Relaxed structures from a DFT study of an O vacancy holding one H in amorphous InGaZnO4

They can include metastable forms and reference structures, such as a clean host or a free molecule. Learned potentials proposed many of the starting structures, and made any amorphous part.

A periodic cell (24 Ga, 24 In, 96 O and 24 Zn atoms), relaxed in r2SCAN:
168
Lattice="12.855 0 0 0 12.855 0 0 0 12.855" pbc="T T T"
O 4.512 12.643 0.064
O 5.656 7.617 0.217
O 0.735 7.381 0.345
O 8.478 7.231 0.376
O 11.306 8.625 0.406
In 2.674 7.811 0.451
O 2.569 9.865 0.828
In 8.015 11.677 0.871
O 1 3.927 0.965
Zn 7.902 3.393 1.077
Ga 6.425 9.053 1.06
Zn 11.234 10.466 1.103
O 0.135 11.316 1.069
Ga 5.814 0.774 1.222
Zn 4.064 11.12 1.266
Zn 0.804 0.541 1.457
Ga 10.307 1.206 1.463
In 11.843 3.884 1.528
In 5.293 5.917 1.456
Zn 2.668 3.056 1.571
O 9.764 3.002 1.676
O 11.26 5.829 1.775
Zn 9.486 6.507 1.842
Zn 12.358 7.337 1.793
O 8.005 9.684 1.825
O 12.04 1.529 1.889
O 4.402 1.684 2.047
O 6.719 4.591 2.089
O 3.529 6.971 2.109
O 7.045 1.959 2.165
O 5.141 9.736 2.246
O 2.505 12.151 2.196
O 6.463 12.195 2.237
O 9.284 12.827 2.359
O 3.864 4.329 2.662
In 1.341 10.491 2.745
O 1.646 1.81 2.889
O 10.529 10.474 2.962
O 0.301 8.555 3.13
In 5.571 3.088 3.198
O 6.148 6.989 3.174
O 9.965 7.831 3.314
Ga 9.034 9.382 3.291
O 8.964 5.271 3.445
Ga 3.03 5.707 3.443
In 3.259 0.718 3.561
Zn 7.97 0.875 3.576
Zn 4.599 8.24 3.55
Zn 9.759 3.45 3.725
O 11.773 3.748 3.714
O 1.245 6.054 3.664
In 6.157 10.923 3.81
Ga 7.174 5.64 3.913
O 2.722 9.36 3.863
Zn 10.744 12.148 3.932
Zn 11.716 9.355 4.124
In 0.065 1.905 4.287
Ga 1.669 7.872 4.327
O 12.798 11.131 4.297
O 4.369 12.065 4.546
O 11.11 1.008 4.625
Ga 0.084 4.92 4.571
O 8.599 2.331 4.732
O 7.959 9.858 4.705
O 4.452 2.068 4.765
O 3.459 6.957 4.777
O 6.382 4.232 4.899
In 10.009 6.461 4.892
O 7.052 12.601 5.009
O 5.335 9.43 5.089
O 1.071 3.557 5.306
Zn 3.623 10.406 5.261
O 11.963 6.135 5.488
O 7.926 6.696 5.484
O 1.005 0.628 5.762
O 10.941 8.819 5.792
In 5.331 0.532 5.938
Ga 0.572 11.729 5.926
O 9.999 11.762 5.896
Zn 4.844 3.663 5.997
O 1.261 8.125 6.109
In 6.933 8.48 6.121
Zn 8.133 11.428 6.085
Zn 10.461 0.914 6.445
O 2.194 11.007 6.394
In 7.807 2.872 6.533
O 9.739 4.932 6.481
O 3.479 4.764 6.591
Zn 12.359 7.712 6.682
Ga 10.754 10.355 6.797
Ga 1.935 3.813 6.935
In 3.849 6.824 6.885
O 5.785 2.298 7.09
Ga 8.242 5.761 7.187
O 5.873 7.008 7.214
Ga 1.989 9.414 7.215
O 12.415 10.933 7.346
O 8.716 1.143 7.396
O 3.834 9.072 7.442
Zn 11.487 5.176 7.503
O 7.19 10.268 7.451
O 11.831 1.704 7.619
Zn 0.9 1.118 7.703
O 0.66 4.846 7.749
O 4.654 12.652 7.749
O 2.499 2.293 7.83
O 7.538 4.293 8.084
O 8.351 7.318 8.129
O 11.554 7.021 8.2
In 5.195 10.679 8.192
O 9.862 9.978 8.337
In 4.399 1.863 8.688
O 2.901 6.802 8.733
O 1.288 9.187 8.845
Zn 6.627 7.135 9.018
O 1.121 12.591 9.131
Ga 8.55 1.029 9.214
Ga 11.425 2.546 9.171
In 10.034 7.957 9.191
Ga 8.336 10.617 9.216
O 11.267 4.37 9.291
In 1.272 5.812 9.457
In 12.637 10.43 9.565
Zn 2.851 12.009 9.645
O 6.895 1.579 9.843
In 3.177 8.617 9.776
O 6.593 11.258 9.798
O 9.794 2.143 9.94
O 4.825 3.529 9.935
O 3.953 10.528 9.864
O 9.101 12.233 9.943
In 6.897 3.765 10.106
O 5.43 8.196 10.104
O 12.794 2.065 10.318
O 4.02 0.675 10.413
O 8.338 9.15 10.434
O 6.678 5.888 10.575
O 11.282 9.005 10.573
O 2.063 4.356 10.747
Ga 0.508 0.364 10.831
Ga 11.23 5.368 10.836
O 12.718 6.468 10.829
O 9.827 6.551 10.887
O 11.963 11.986 10.887
Zn 6.379 9.599 10.963
In 5.962 12.822 11.063
O 0.876 9.534 11.34
Ga 3.759 3.968 11.379
Ga 5.144 6.809 11.428
O 3.314 7.386 11.435
Ga 10.238 12.313 11.43
O 2.062 12.057 11.561
Zn 9.812 2.787 11.776
Ga 12.572 8.126 11.802
In 0.691 3.283 11.885
Zn 8.224 5.896 11.854
O 8.137 3.87 11.968
O 11.414 3.978 12.113
In 9.545 8.721 12.13
Ga 3.109 0.792 12.154
O 4.678 5.22 12.374
O 10.144 0.962 12.484
O 1.175 1.241 12.462
O 3.421 2.6 12.558
O 6.543 10.403 12.638
Ga 1.343 10.738 12.592
O 7.111 0.498 12.684
O 9.74 10.967 12.652

A periodic cell (24 Ga, 1 H, 24 In, 95 O and 24 Zn atoms, charge +1), relaxed in r2SCAN:
168
Lattice="12.855 0 0 0 12.855 0 0 0 12.855" pbc="T T T"
O 11.227 8.67 0.091
O 5.42 7.534 0.208
In 2.915 7.802 0.424
O 8.191 7.235 0.469
O 0.934 7.291 0.635
O 2.936 9.863 0.616
In 7.943 11.665 0.829
Zn 4.652 10.847 0.907
O 0.825 3.807 0.985
Zn 11.278 10.44 1.032
O 0.258 10.945 1.002
Zn 7.93 3.306 1.119
Ga 6.616 8.693 1.087
Ga 5.756 0.765 1.179
Ga 10.299 1.085 1.424
Zn 0.805 0.436 1.476
In 11.691 4.127 1.452
In 5.277 5.788 1.474
Zn 2.591 3.029 1.596
O 11.23 6.091 1.561
O 8.242 9.604 1.595
O 9.879 2.91 1.705
Zn 9.412 6.591 1.915
O 4.377 1.683 2.036
O 6.218 12.025 2.048
O 6.745 4.512 2.123
O 2.351 12.23 2.149
O 11.893 0.625 2.16
O 7.006 1.884 2.155
O 3.578 6.934 2.155
Zn 12.668 7.13 2.177
O 5.405 9.503 2.272
O 9.111 12.816 2.294
O 3.814 4.309 2.674
In 1.398 10.511 2.746
O 1.581 1.871 2.907
O 10.593 10.549 2.898
O 6.254 6.937 3.101
In 5.553 3.042 3.22
Ga 9.095 9.5 3.235
O 9.909 7.88 3.335
O 0.313 8.597 3.324
Ga 2.989 5.715 3.439
In 3.213 0.696 3.503
O 9.033 5.249 3.474
Zn 4.681 8.166 3.545
Zn 7.993 0.898 3.604
O 11.808 3.856 3.605
O 1.191 6.113 3.602
Zn 11.022 12.373 3.711
Zn 9.87 3.307 3.824
O 2.792 9.38 3.806
In 6.117 10.92 3.788
Ga 7.215 5.574 3.915
Zn 11.711 9.526 4.171
O 12.807 11.26 4.229
In 0.054 1.982 4.321
Ga 1.741 7.971 4.435
O 4.356 12.063 4.499
O 10.97 1.308 4.608
Ga 0.066 4.99 4.569
O 7.954 9.931 4.603
O 8.432 2.437 4.701
O 4.368 2.076 4.755
O 3.405 6.964 4.796
O 6.292 4.259 4.905
In 9.989 6.536 4.924
O 7.008 12.623 4.948
O 5.335 9.389 5.073
Zn 3.656 10.389 5.263
O 1.008 3.668 5.38
O 11.988 6.231 5.499
O 7.917 6.692 5.545
O 0.903 0.717 5.777
O 10.891 8.877 5.804
In 5.274 0.542 5.904
Ga 0.564 11.8 5.888
O 10.049 11.869 5.858
Zn 4.732 3.688 5.989
Zn 8.175 11.499 6.02
In 6.961 8.535 6.105
O 1.314 8.248 6.228
O 2.215 11.112 6.274
Zn 10.426 0.979 6.438
In 7.666 2.869 6.534
O 9.852 5.067 6.544
Zn 12.356 7.847 6.577
O 3.479 4.889 6.661
Ga 10.764 10.468 6.8
In 3.85 6.963 6.909
Ga 1.91 3.977 6.98
O 5.675 2.32 7.086
O 12.497 10.861 7.224
Ga 8.31 5.787 7.252
O 5.864 7.154 7.277
Ga 1.945 9.643 7.291
O 8.652 1.163 7.361
O 3.806 9.211 7.439
O 7.136 10.344 7.367
Zn 11.578 5.165 7.5
O 11.768 1.855 7.604
Zn 0.845 1.257 7.686
O 4.597 12.682 7.722
O 2.45 2.43 7.789
O 0.681 4.979 7.903
O 7.529 4.319 8.06
In 5.195 10.742 8.142
O 11.586 7.151 8.235
O 8.429 7.313 8.244
O 9.694 10.067 8.225
O 2.691 7.039 8.64
In 4.259 1.864 8.664
H 12.192 7.12 8.997
O 1.568 9.855 9.035
O 1.272 0.037 9.104
Zn 6.667 7.222 9.056
Ga 8.536 1.085 9.181
Ga 11.345 2.634 9.181
O 11.239 4.475 9.315
In 9.982 8.2 9.327
Ga 8.303 10.731 9.253
Zn 2.769 11.842 9.595
In 1.496 5.773 9.668
In 12.413 10.026 9.738
O 6.883 1.634 9.81
In 3.192 8.669 9.835
O 6.606 11.341 9.793
O 9.666 2.321 9.885
O 4.781 3.509 9.946
O 9.13 12.327 9.93
O 4.138 10.53 9.994
In 6.87 3.772 10.079
O 5.388 8.142 10.169
O 3.959 0.685 10.384
O 12.58 2.011 10.4
O 8.425 9.259 10.483
O 6.675 5.867 10.562
Ga 0.463 0.292 10.747
O 12.678 6.567 10.788
O 2.038 4.23 10.858
Ga 11.17 5.428 10.873
Zn 5.966 9.801 10.937
O 11.975 11.869 10.86
In 5.913 0.107 10.993
O 9.821 6.68 10.989
O 3.202 7.163 11.326
Ga 3.758 3.817 11.445
Ga 5.104 6.68 11.399
O 0.864 9.249 11.427
Ga 10.283 12.338 11.401
O 2.025 11.942 11.476
Zn 9.764 2.8 11.762
In 0.607 3.132 11.918
Zn 8.202 5.892 11.858
O 8.119 3.89 12.031
Ga 3.032 0.671 12.117
O 11.342 4.04 12.117
Ga 12.707 7.883 12.157
O 10.228 1.012 12.433
O 1.086 1.098 12.448
O 4.691 5.089 12.387
In 9.262 8.831 12.365
Ga 1.494 10.575 12.537
O 7.095 0.484 12.643
O 3.289 2.491 12.601
O 9.731 11.04 12.64
O 6.436 10.195 12.703
O 4.523 12.632 12.822

A periodic cell (24 Ga, 1 H, 24 In, 95 O and 24 Zn atoms, charge +1), relaxed in HSE06:
168
Lattice="12.855 0 0 0 12.855 0 0 0 12.855" pbc="T T T"
O 11.175 8.64 0.111
O 4.49 12.634 0.099
O 5.616 7.679 0.198
O 8.4 7.01 0.419
In 2.769 7.785 0.405
O 0.844 7.178 0.559
O 2.591 9.808 0.736
In 8.029 11.785 0.826
O 0.848 3.765 0.99
Ga 6.325 9.195 0.951
Zn 11.243 10.409 1.041
O 0.165 11.116 1.011
Zn 7.897 3.352 1.093
Ga 5.777 0.761 1.243
Zn 3.959 11.143 1.27
In 11.73 4.088 1.444
Zn 0.836 0.427 1.47
Ga 10.367 1.164 1.494
In 5.418 5.973 1.465
O 8.108 9.569 1.51
Zn 2.626 3.035 1.617
O 9.876 2.969 1.692
O 11.259 6.009 1.685
Zn 9.439 6.5 1.938
O 4.381 1.659 2.095
O 6.739 4.582 2.126
O 3.602 6.966 2.078
O 11.968 0.764 2.239
O 6.998 1.964 2.174
Zn 12.691 7.08 2.178
O 5.128 9.787 2.196
O 2.442 12.127 2.235
O 6.465 12.145 2.177
O 9.194 0.029 2.337
O 3.8 4.316 2.684
In 1.263 10.466 2.727
O 1.601 1.811 2.882
O 10.487 10.504 2.872
In 5.526 3.1 3.206
O 6.156 6.959 3.247
Ga 8.979 9.446 3.153
O 9.866 7.88 3.334
O 0.238 8.569 3.323
Ga 3.012 5.749 3.393
O 9.002 5.267 3.533
Zn 4.578 8.249 3.463
In 3.2 0.737 3.587
Zn 7.953 0.913 3.608
O 11.797 3.787 3.599
O 1.196 6.086 3.569
Zn 10.914 12.325 3.73
Zn 9.81 3.403 3.811
O 2.682 9.37 3.778
In 6.079 10.999 3.817
Ga 7.187 5.599 3.972
Zn 11.584 9.46 4.151
O 12.721 11.2 4.212
In 0.016 1.907 4.255
Ga 1.677 7.946 4.437
Ga 0.058 4.944 4.525
O 7.844 9.9 4.491
O 4.332 12.102 4.54
O 11.005 1.183 4.679
O 8.494 2.413 4.75
O 4.398 2.087 4.785
O 3.352 6.979 4.764
O 6.318 4.229 4.901
In 9.981 6.57 4.94
O 5.226 9.406 4.956
O 6.991 12.658 5.008
Zn 3.565 10.417 5.182
O 0.986 3.605 5.326
O 11.99 6.221 5.419
O 7.913 6.694 5.566
O 0.97 0.653 5.692
O 10.861 8.836 5.844
In 5.275 0.565 5.946
Ga 0.504 11.76 5.852
O 9.973 11.786 5.859
Zn 4.795 3.683 6.011
In 6.812 8.481 5.968
Zn 8.112 11.408 6.013
O 1.294 8.205 6.238
O 2.146 11.055 6.261
Zn 10.442 0.899 6.478
O 9.878 5.093 6.541
In 7.705 2.816 6.566
O 3.47 4.858 6.565
Zn 12.337 7.793 6.579
Ga 10.703 10.43 6.837
Ga 1.928 3.923 6.886
In 3.801 6.911 6.864
O 5.704 2.314 7.138
O 6.952 10.253 7.118
O 5.806 7.103 7.204
O 12.427 10.894 7.223
Ga 8.336 5.774 7.259
Ga 1.936 9.602 7.293
O 8.711 1.168 7.429
Zn 11.596 5.134 7.478
O 3.784 9.168 7.457
Zn 0.933 1.172 7.62
O 11.846 1.715 7.638
O 4.573 12.69 7.743
O 2.483 2.423 7.779
O 0.729 4.992 7.773
O 7.572 4.29 8.058
In 5.216 10.743 8.067
O 11.576 7.105 8.234
O 9.544 10.061 8.215
O 8.415 7.266 8.277
In 4.268 1.866 8.702
O 2.816 6.904 8.689
H 12.164 7.096 9.009
Zn 6.622 7.164 8.974
O 1.536 9.702 9.036
O 1.386 0.021 9.101
Ga 8.616 1.107 9.239
Ga 11.465 2.54 9.19
O 11.446 4.378 9.28
In 9.961 8.168 9.323
Ga 8.466 10.779 9.505
In 1.457 5.705 9.566
Zn 2.883 11.874 9.635
In 3.275 8.642 9.726
In 12.386 9.986 9.703
O 6.712 11.374 9.693
O 6.962 1.637 9.854
O 9.791 2.304 9.913
O 4.203 10.523 9.918
O 4.8 3.494 9.99
In 6.875 3.771 10.076
O 5.466 8.178 10.127
O 9.233 12.381 10.064
O 4.066 0.669 10.446
O 12.696 1.97 10.434
O 6.674 5.862 10.544
O 8.546 9.252 10.588
Ga 0.576 0.262 10.741
O 12.701 6.556 10.719
Ga 11.236 5.359 10.799
O 9.881 6.567 10.835
O 2.071 4.3 10.886
Zn 5.968 9.865 10.853
O 12.071 11.86 10.894
In 6.016 0.08 11.008
Ga 5.182 6.793 11.421
O 3.316 7.345 11.368
O 0.698 9.267 11.447
Ga 3.806 3.925 11.482
O 2.078 11.91 11.497
Ga 10.422 12.369 11.501
Zn 9.812 2.803 11.782
Zn 8.286 5.836 11.764
In 0.685 3.129 11.923
O 8.131 3.84 11.988
Ga 3.113 0.732 12.148
O 11.414 4.031 12.1
Ga 12.613 7.841 12.119
O 4.707 5.235 12.418
O 10.319 1.04 12.507
O 1.211 1.094 12.464
In 9.175 8.779 12.5
O 6.571 10.474 12.51
Ga 1.313 10.607 12.499
O 3.361 2.564 12.607
O 7.076 0.562 12.678
O 9.763 11.081 12.687

A periodic cell (24 Ga, 1 H, 24 In, 95 O and 24 Zn atoms, charge +1), relaxed in r2SCAN:
168
Lattice="12.855 0 0 0 12.855 0 0 0 12.855" pbc="T T T"
O 5.441 7.528 0.211
O 8.249 7.163 0.456
In 2.942 7.863 0.471
O 0.966 7.403 0.742
O 2.911 9.934 0.708
Zn 4.673 10.858 0.948
In 7.886 11.6 0.855
O 0.83 3.868 1.008
Zn 11.278 10.38 1.022
O 0.247 10.93 0.964
Zn 7.906 3.298 1.094
Ga 5.751 0.771 1.183
Ga 6.589 8.56 1.29
Ga 10.241 1.067 1.448
In 5.215 5.749 1.396
In 11.679 4.055 1.482
Zn 0.773 0.405 1.554
Zn 2.553 3.028 1.598
O 11.27 6.037 1.552
O 8.198 9.544 1.639
O 9.826 2.894 1.728
Zn 9.463 6.56 1.89
O 4.337 1.702 1.987
O 6.728 4.541 2.058
O 6.174 12.035 2.077
O 11.849 0.674 2.2
O 6.982 1.894 2.166
O 3.596 6.931 2.186
Zn 12.721 7.01 2.232
O 2.332 12.223 2.188
O 5.348 9.527 2.336
O 9.065 12.785 2.317
O 3.793 4.309 2.611
In 1.478 10.409 2.654
O 1.549 1.862 2.915
O 6.349 7.081 2.893
O 10.578 10.508 2.885
In 5.52 3.064 3.199
O 9.925 7.864 3.291
O 0.339 8.536 3.334
Ga 9.079 9.47 3.264
Ga 2.987 5.689 3.448
In 3.203 0.706 3.504
O 9.024 5.276 3.45
Zn 7.981 0.905 3.626
O 1.185 6.04 3.632
Zn 4.649 8.162 3.592
O 11.756 3.785 3.653
Zn 10.997 12.309 3.69
Zn 9.77 3.419 3.826
Ga 7.195 5.647 3.797
In 6.103 10.914 3.822
O 2.802 9.337 3.869
Zn 11.721 9.45 4.134
O 12.837 11.198 4.065
In 12.846 1.92 4.325
Ga 1.733 7.919 4.468
O 4.328 12.044 4.52
Ga 0.054 4.913 4.623
O 7.942 9.903 4.637
O 4.371 2.075 4.749
O 8.373 2.479 4.705
O 6.147 4.416 4.749
O 10.994 1.093 4.757
O 3.413 6.909 4.826
In 9.989 6.587 4.942
O 6.994 12.621 4.978
O 5.362 9.384 5.134
O 1.072 3.585 5.326
Zn 3.667 10.354 5.333
O 7.845 6.679 5.442
O 11.975 6.183 5.489
O 10.825 8.687 5.73
Ga 0.619 11.728 5.678
O 0.915 0.649 5.756
In 5.231 0.52 5.91
O 10.001 11.69 5.902
Zn 4.813 3.747 6.002
Zn 8.129 11.507 6.064
In 6.96 8.488 6.153
O 1.305 8.158 6.251
O 2.206 11.094 6.302
O 9.783 5.094 6.538
Zn 10.608 0.719 6.631
In 7.782 2.711 6.632
Zn 12.35 7.743 6.705
Ga 10.671 10.234 6.733
O 3.499 4.852 6.768
O 12.503 10.596 6.855
Ga 1.928 3.906 6.952
In 3.744 6.958 7.003
O 5.72 2.295 7.052
Ga 8.162 5.738 7.13
O 5.791 7.08 7.251
Ga 1.889 9.59 7.287
O 8.721 1.005 7.405
O 3.763 9.213 7.404
O 7.272 10.281 7.506
Zn 0.866 1.257 7.639
O 11.87 1.985 7.562
Zn 11.477 5.251 7.562
O 0.629 4.929 7.737
O 2.479 2.353 7.779
O 4.662 12.608 7.762
O 7.519 4.255 8.039
O 8.294 7.328 8.058
In 5.184 10.624 8.235
O 11.623 7.144 8.345
H 11.232 12.45 8.254
O 10.045 9.946 8.451
In 4.319 1.846 8.644
O 2.505 7.14 8.703
In 12.47 11.266 8.906
Zn 6.6 7.197 9.026
O 1.28 9.933 8.954
O 1.127 12.812 9.128
Ga 8.586 0.99 9.23
Ga 11.44 2.629 9.193
In 9.925 7.896 9.213
Ga 8.339 10.575 9.263
O 11.37 4.461 9.387
In 1.145 5.832 9.504
Zn 2.8 11.94 9.623
O 6.921 1.591 9.808
O 9.763 2.221 9.873
O 4.784 3.481 9.909
O 6.574 11.207 9.87
In 2.789 8.736 10.021
O 3.984 10.467 10.012
O 9.066 12.206 9.995
In 6.856 3.75 10.085
O 5.393 8.161 10.136
O 3.948 0.671 10.368
O 12.675 2.029 10.436
O 8.542 9.1 10.428
O 6.675 5.854 10.528
O 1.978 4.346 10.718
Ga 0.444 0.338 10.942
O 9.778 6.579 10.933
In 5.93 0.057 10.989
Ga 11.178 5.396 10.957
O 12.686 6.473 11.019
O 11.971 11.876 10.95
Zn 5.829 9.751 11.05
Ga 3.681 3.916 11.323
Ga 5.096 6.736 11.368
O 3.249 7.222 11.404
O 1.134 9.138 11.455
O 1.998 12.014 11.491
Ga 10.24 12.274 11.45
Zn 9.772 2.753 11.745
In 0.686 3.219 11.928
Zn 8.165 5.851 11.853
O 8.11 3.837 11.993
Ga 3.041 0.734 12.153
O 11.322 3.97 12.161
Ga 12.798 7.906 12.182
O 4.699 5.091 12.298
In 9.228 8.787 12.372
O 10.188 0.964 12.456
O 3.186 2.588 12.501
Ga 1.491 10.589 12.507
O 1.075 1.142 12.566
O 7.089 0.45 12.656
O 9.677 10.981 12.675
O 11.252 8.714 12.778
O 6.398 10.152 12.777
O 4.516 12.66 12.811

A periodic cell (24 Ga, 1 H, 24 In, 95 O and 24 Zn atoms, charge +1), relaxed in HSE06:
168
Lattice="12.855 0 0 0 12.855 0 0 0 12.855" pbc="T T T"
O 5.601 7.525 0.243
O 8.394 7.083 0.412
In 2.862 7.843 0.475
O 0.913 7.35 0.691
O 2.875 9.907 0.706
In 7.921 11.676 0.837
O 0.834 3.837 0.998
Zn 11.284 10.408 0.964
O 0.264 10.918 0.959
Zn 4.52 10.984 1.01
Zn 7.896 3.297 1.102
Ga 6.456 8.887 1.094
Ga 5.762 0.783 1.209
Ga 10.245 1.082 1.411
Zn 0.813 0.408 1.532
In 11.699 4.051 1.468
In 5.297 5.817 1.476
O 8.152 9.563 1.544
Zn 2.576 3.05 1.619
O 9.848 2.904 1.704
O 11.264 5.999 1.652
Zn 9.446 6.515 1.927
O 4.348 1.694 2.025
O 11.856 0.616 2.081
O 6.725 4.503 2.12
O 3.582 6.933 2.143
O 6.2 12.036 2.079
O 6.986 1.889 2.204
Zn 12.722 7.01 2.226
O 2.383 12.197 2.176
O 5.291 9.565 2.341
O 9.079 12.806 2.297
In 1.467 10.407 2.645
O 3.808 4.311 2.685
O 10.553 10.482 2.834
O 1.558 1.837 2.907
In 5.513 3.049 3.22
O 6.155 6.882 3.18
Ga 9.029 9.475 3.197
O 9.84 7.866 3.302
O 0.322 8.543 3.319
Ga 2.986 5.72 3.433
In 3.2 0.7 3.514
O 9.005 5.265 3.519
Zn 7.996 0.891 3.644
O 11.787 3.756 3.638
O 1.182 6.038 3.606
Zn 4.648 8.154 3.613
Zn 11.075 12.296 3.572
Zn 9.793 3.441 3.804
O 2.774 9.328 3.849
In 6.08 10.941 3.828
Ga 7.184 5.564 3.942
O 12.842 11.195 4.04
Zn 11.692 9.456 4.111
In 0.053 1.94 4.354
Ga 1.699 7.924 4.465
O 4.309 12.051 4.524
Ga 0.036 4.932 4.593
O 7.899 9.916 4.567
O 11.125 1.008 4.707
O 4.36 2.057 4.766
O 8.568 2.366 4.765
O 3.357 6.918 4.832
O 6.33 4.18 4.906
In 9.973 6.618 4.958
O 6.949 12.633 5.001
O 5.346 9.409 5.122
O 1.044 3.614 5.339
Zn 3.633 10.35 5.302
O 11.968 6.226 5.426
O 7.852 6.666 5.513
O 1.022 0.646 5.721
O 10.813 8.748 5.722
Ga 0.604 11.745 5.657
In 5.186 0.503 5.942
Zn 4.782 3.701 6.014
Zn 8.07 11.456 6.049
O 9.923 11.732 5.977
In 6.905 8.464 6.132
O 1.271 8.164 6.244
O 2.175 11.074 6.28
Zn 10.492 0.796 6.516
In 7.697 2.746 6.555
O 9.826 5.131 6.554
O 3.495 4.851 6.741
Zn 12.307 7.768 6.685
Ga 10.654 10.287 6.755
O 12.474 10.673 6.847
Ga 1.923 3.922 6.946
In 3.717 6.956 6.989
O 5.677 2.258 7.093
Ga 8.216 5.72 7.182
O 5.74 7.098 7.241
Ga 1.879 9.583 7.269
O 8.695 1.102 7.401
O 3.737 9.206 7.386
O 7.184 10.239 7.467
Zn 0.9 1.215 7.617
O 11.867 1.839 7.577
Zn 11.497 5.285 7.587
O 0.656 4.967 7.737
O 2.467 2.381 7.8
O 4.591 12.589 7.775
O 7.522 4.237 8.03
O 8.257 7.291 8.11
In 5.167 10.615 8.185
O 11.575 7.173 8.321
O 9.913 9.9 8.398
H 11.178 12.258 8.507
In 4.294 1.887 8.676
O 2.552 7.11 8.73
O 1.244 9.851 8.934
In 12.544 11.241 8.945
Zn 6.546 7.152 9.014
O 1.172 12.79 9.132
Ga 8.601 1.016 9.211
Ga 11.472 2.573 9.176
In 9.886 7.901 9.203
Ga 8.33 10.579 9.29
O 11.427 4.406 9.356
In 1.204 5.8 9.511
Zn 2.875 11.986 9.631
O 6.949 1.607 9.831
O 6.569 11.242 9.833
O 9.807 2.201 9.874
O 4.794 3.491 9.957
In 2.787 8.726 10.013
O 3.982 10.442 9.965
O 9.059 12.222 9.992
In 6.865 3.748 10.08
O 5.429 8.153 10.17
O 3.992 0.695 10.386
O 12.725 2.022 10.429
O 6.669 5.827 10.537
O 8.556 9.119 10.47
O 2.018 4.36 10.764
O 9.806 6.528 10.848
Ga 0.485 0.335 10.944
Ga 11.211 5.374 10.894
In 5.974 0.085 10.991
O 12.706 6.47 10.96
Zn 5.758 9.812 10.986
O 12.022 11.884 11.035
Ga 3.726 3.961 11.389
Ga 5.145 6.761 11.418
O 3.308 7.283 11.441
O 1.151 9.131 11.447
Ga 10.266 12.283 11.425
O 2.039 12.014 11.494
Zn 9.785 2.765 11.73
Zn 8.212 5.825 11.816
In 0.7 3.224 11.918
O 8.112 3.815 11.989
O 11.356 3.983 12.14
Ga 12.789 7.902 12.124
Ga 3.07 0.78 12.156
O 10.148 0.967 12.432
O 4.705 5.155 12.376
In 9.252 8.754 12.38
O 1.147 1.16 12.545
O 3.247 2.618 12.54
Ga 1.486 10.594 12.487
O 7.082 0.49 12.67
O 11.27 8.734 12.717
O 6.275 10.319 12.715
O 9.672 10.998 12.654
O 4.522 12.711 12.827
